Relaxed structures: Fm-3m TaC(100) on R-3m B(01-12)

5 cells of TaC(100) on 2 of B(01-12), with [031] along [20-2-1]; the film is strained by +1.1% and −1.7% in the plane and +0.3% along its normal. The learned potential PET-MAD placed the film on the substrate, for up to three pairs of terminations. DFT then relaxed up to 6 Å on each side of the interface, with the rest of the substrate held and the rest of the film rigid, and the same atoms of each slab alone.

The interface (120 B, 30 C and 30 Ta atoms), relaxed in r2SCAN+rVV10:
180
Lattice="4.896 5.0373 0 -4.896 5.0373 0 0 0 43.2" pbc="T T F"
B -2.446 7.467 6.75
B 2.45 7.467 6.75
B -3.257 3.79 7.101
B -1.638 3.792 7.097
B 1.639 3.79 7.101
B 3.258 3.792 7.097
B -0.882 2.328 7.642
B 0.881 2.325 7.646
B -0.882 7.366 7.642
B 0.881 7.363 7.646
B -2.448 6.414 8.089
B 2.448 6.414 8.089
B -2.447 4.796 8.202
B 2.449 4.796 8.202
B -0.985 3.833 8.69
B 0.984 3.832 8.692
B -0.985 8.871 8.69
B 0.984 8.869 8.692
B -1.583 2.269 9.317
B 1.583 2.267 9.318
B -1.583 7.306 9.317
B 1.583 7.304 9.318
B -2.449 3.777 9.7
B 2.447 3.778 9.7
B -0.001 4.814 10.08
B -0.001 9.851 10.08
B -0.872 1.284 10.466
B 0.874 1.282 10.468
B -0.872 6.321 10.466
B 0.874 6.319 10.468
B -3.453 4.736 11.114
B -1.443 4.736 11.114
B 1.443 4.736 11.114
B 3.453 4.736 11.114
B 0 3.766 11.562
B 0 8.804 11.562
B 0 2.107 11.702
B 0 7.144 11.702
B -3.453 6.175 12.151
B -1.443 6.175 12.151
B 1.443 6.175 12.151
B 3.453 6.175 12.151
B -4.025 4.613 12.811
B -0.871 4.613 12.811
B 0.871 4.613 12.811
B 4.025 4.613 12.811
B 0 1.101 13.183
B 0 6.139 13.183
B -2.448 7.152 13.592
B 2.448 7.152 13.592
B -3.319 3.64 13.963
B -1.577 3.64 13.963
B 1.577 3.64 13.963
B 3.319 3.64 13.963
B -1.005 2.078 14.623
B 1.005 2.078 14.623
B -1.005 7.115 14.623
B 1.005 7.115 14.623
B -2.448 6.146 15.072
B 2.448 6.146 15.072
B -2.448 4.487 15.212
B 2.448 4.487 15.212
B -1.005 3.517 15.661
B 1.005 3.517 15.661
B -1.005 8.554 15.661
B 1.005 8.554 15.661
B -1.577 1.955 16.321
B 1.577 1.955 16.321
B -1.577 6.992 16.321
B 1.577 6.992 16.321
B -2.448 3.481 16.692
B 2.448 3.481 16.692
B 0 4.494 17.102
B 0 9.531 17.102
B -0.871 0.982 17.473
B 0.871 0.982 17.473
B -0.871 6.019 17.473
B 0.871 6.019 17.473
B -3.453 4.457 18.133
B -1.443 4.457 18.133
B 1.443 4.457 18.133
B 3.453 4.457 18.133
B 0 3.488 18.582
B 0 8.525 18.582
B 0 1.828 18.722
B 0 6.866 18.722
B -3.449 5.899 19.178
B -1.444 5.888 19.172
B 1.447 5.887 19.167
B 3.454 5.907 19.183
B -4.016 4.324 19.805
B -0.867 4.34 19.847
B 0.86 4.33 19.848
B 4.014 4.33 19.8
B 0.013 0.804 20.2
B 0.009 5.872 20.204
B -2.537 6.853 20.636
B 2.536 6.865 20.629
B -1.633 8.385 20.899
B 1.632 8.392 20.919
B 1.549 3.358 21.028
B -1.551 3.394 21.052
B -1.035 6.833 21.541
B 1.047 6.799 21.529
B 0.968 1.8 21.748
B -0.962 1.824 21.773
B 2.508 5.876 22.124
B 2.503 4.231 22.197
B -2.455 5.896 22.162
B -2.503 4.245 22.266
B -0.877 8.348 22.456
B 0.839 8.316 22.462
B -0.897 3.344 22.679
B 0.954 3.279 22.762
B 1.487 6.748 23.189
B -1.417 6.854 23.2
B -1.693 1.913 23.48
B -3.104 6.79 23.542
B -2.932 3.21 23.691
B 2.684 3.356 23.683
C -1.01 1.978 25.09
C -3.058 6.07 25.121
C 2.87 4.05 25.152
C 1.008 8.163 25.224
Ta 0.847 3.12 25.423
C -0.034 5.057 25.372
Ta -0.978 7.009 25.413
Ta -1.93 4.135 25.52
Ta 4.856 5.006 25.467
Ta 1.881 6.075 25.456
C 4.846 5.072 27.537
Ta -1.05 2.059 27.582
C 0.923 3.04 27.561
Ta 2.884 4.018 27.577
C -2.008 4.064 27.607
Ta -0.011 5.095 27.637
Ta -2.964 6.076 27.561
C 1.919 6.068 27.57
C -1.032 7.068 27.584
Ta 0.92 8.068 27.574
C -1.026 2.041 29.789
Ta 0.928 3.047 29.781
Ta -2.01 4.057 29.779
C 2.889 4.051 29.8
C -0.048 5.057 29.824
Ta 4.841 5.051 29.761
C -2.993 6.072 29.786
Ta 1.915 6.063 29.777
Ta -1.031 7.085 29.79
C 0.93 8.09 29.796
Ta -1.029 2.039 32.019
C 0.929 3.046 32.019
C -2.008 4.054 32.019
Ta 2.888 4.054 32.019
Ta -0.05 5.061 32.019
C 4.846 5.061 32.019
Ta -2.987 6.069 32.019
C 1.909 6.069 32.019
C -1.029 7.076 32.019
Ta 0.929 8.084 32.019
Ta 0.93 3.047 34.193
Ta -2.008 4.054 34.193
Ta 4.846 5.062 34.193
Ta 1.909 6.069 34.193
Ta -1.029 7.077 34.193
C -1.028 2.038 34.269
C 2.888 4.053 34.269
C -0.049 5.061 34.269
C -2.987 6.068 34.269
C 0.93 8.083 34.269
Ta -1.026 2.042 36.329
Ta 2.891 4.057 36.329
Ta -0.047 5.065 36.329
Ta -2.984 6.072 36.329
Ta 0.933 8.087 36.329
C 0.933 3.048 36.555
C -2.005 4.056 36.555
C 4.849 5.063 36.555
C 1.912 6.071 36.555
C -1.026 7.078 36.555

The strained slab of Fm-3m TaC(100) alone (30 C and 30 Ta atoms), relaxed in r2SCAN+rVV10:
60
Lattice="4.896 5.0373 0 -4.896 5.0373 0 0 0 25.6" pbc="T T F"
C -1.213 2.025 7.184
C 2.704 4.04 7.184
C -0.234 5.047 7.184
C -3.171 6.054 7.184
C 0.745 8.069 7.184
Ta 0.745 3.032 7.37
Ta -2.192 4.039 7.37
Ta 4.662 5.047 7.37
Ta 1.725 6.054 7.37
Ta -1.213 7.062 7.37
C 0.745 3.032 9.433
C -2.192 4.039 9.433
C 4.662 5.047 9.433
C 1.725 6.054 9.433
C -1.213 7.062 9.433
Ta -1.213 2.025 9.509
Ta 2.704 4.04 9.509
Ta -0.234 5.047 9.509
Ta -3.172 6.055 9.509
Ta 0.745 8.07 9.509
C -1.212 2.032 11.713
Ta 0.746 3.04 11.657
Ta -2.191 4.047 11.657
C 2.705 4.047 11.713
C -0.233 5.054 11.713
Ta 4.663 5.055 11.657
C -3.171 6.062 11.713
Ta 1.725 6.062 11.657
Ta -1.212 7.07 11.657
C 0.746 8.077 11.713
Ta -1.213 2.025 13.911
C 0.746 3.033 13.911
C -2.192 4.04 13.911
Ta 2.704 4.04 13.911
Ta -0.234 5.047 13.911
C 4.662 5.047 13.911
Ta -3.171 6.055 13.911
C 1.725 6.055 13.911
C -1.213 7.062 13.911
Ta 0.746 8.07 13.911
Ta 0.746 3.033 16.085
Ta -2.192 4.04 16.085
Ta 4.663 5.048 16.085
Ta 1.725 6.055 16.085
Ta -1.212 7.063 16.085
C -1.212 2.025 16.161
C 2.705 4.039 16.161
C -0.233 5.047 16.161
C -3.17 6.054 16.161
C 0.746 8.069 16.161
Ta -1.21 2.028 18.221
Ta 2.707 4.043 18.221
Ta -0.23 5.051 18.221
Ta -3.168 6.058 18.221
Ta 0.749 8.073 18.221
C 0.749 3.034 18.447
C -2.189 4.042 18.447
C 4.666 5.049 18.447
C 1.728 6.057 18.447
C -1.209 7.064 18.447
